Relaxed surfaces of Pb2Ru2O7 (Fd-3m)

Miller indices refer to the conventional cell with roughly a = 10.3 Å. A slab's termination, or an adsorbate's site, needn't be the most stable one. Unless it was free, the lattice is the bulk crystal's, which may come from another functional.

A (110) slab (56 O, 16 Pb and 16 Ru atoms, net moment 1.5 μB), relaxed in r2SCAN with the first 30 atoms held:
88
Lattice="7.303 0 0 0 10.3427 0 0 0 27.6235" pbc="T T F"
O 1.414 1.293 12.286
O 5.84 1.293 12.336
O 2.238 3.879 12.286
O 5.115 3.879 12.336
Ru 0.001 0 12.698
Pb 3.663 0 12.698
Ru 3.651 5.171 12.698
Pb 7.292 5.171 12.698
O 2.238 6.464 13.11
O 5.115 6.464 13.061
O 1.414 9.05 13.11
O 5.84 9.05 13.061
O 0 0.743 14.524
O 3.652 1.293 14.524
Pb 1.826 2.586 14.535
Pb 5.477 2.586 14.513
O 0 3.879 14.524
O 3.652 4.428 14.524
O 0 7.014 14.524
Ru 1.826 7.757 14.523
Ru 5.477 7.757 14.525
O 3.652 8.5 14.524
O 5.065 6.464 15.938
O 5.889 9.05 15.938
O 2.188 6.464 15.987
O 1.463 9.05 15.987
Pb 3.64 0 16.35
Ru 7.302 0 16.35
Pb 0.011 5.171 16.35
Ru 3.653 5.171 16.35
O 3.4 1.404 6.893
O 0.252 3.767 6.893
Pb 5.477 2.586 7.243
O 0.007 7.339 7.186
O 3.644 8.175 7.186
O 0.095 0.831 7.32
O 3.557 4.341 7.32
Pb 1.826 2.586 7.42
Ru 1.826 7.757 7.393
Ru 5.477 7.757 7.38
O 5.153 6.343 8.572
O 5.801 9.171 8.572
O 2.144 6.416 8.686
O 1.507 9.098 8.686
Ru 0.009 0.037 8.988
Pb 3.651 0.115 8.955
Pb 0 5.057 8.955
Ru 3.643 5.134 8.988
O 1.486 1.343 9.414
O 5.843 1.322 9.433
O 2.165 3.829 9.414
O 5.112 3.85 9.433
O 7.299 6.37 10.781
O 3.655 9.144 10.781
O 3.652 1.869 10.89
Ru 1.826 2.586 10.902
Ru 5.477 2.586 10.868
O 0 3.303 10.89
O 3.657 5.861 10.863
Pb 1.826 7.757 10.93
O 7.298 9.653 10.863
Pb 5.477 7.757 10.955
O 1.451 1.316 16.669
O 2.2 3.855 16.669
O 5.923 1.298 16.764
O 5.031 3.874 16.764
O 3.659 1.812 18.167
Ru 1.826 2.586 18.168
Ru 5.477 2.586 18.157
O 7.296 3.359 18.167
O 3.584 6.03 18.153
O 0.067 9.484 18.153
O 0.095 6.329 18.515
Pb 5.477 7.757 18.467
O 3.556 9.185 18.515
Pb 1.826 7.757 18.759
O 1.317 1.296 19.431
O 2.334 3.875 19.431
O 5.878 1.328 19.547
O 5.077 3.843 19.547
Ru 3.666 5.208 19.822
Ru 7.289 10.306 19.822
Pb 3.752 0.305 20.167
Pb 7.203 4.866 20.167
O 5.102 6.249 20.32
O 5.852 9.265 20.32
O 2.366 6.32 20.47
O 1.286 9.195 20.47
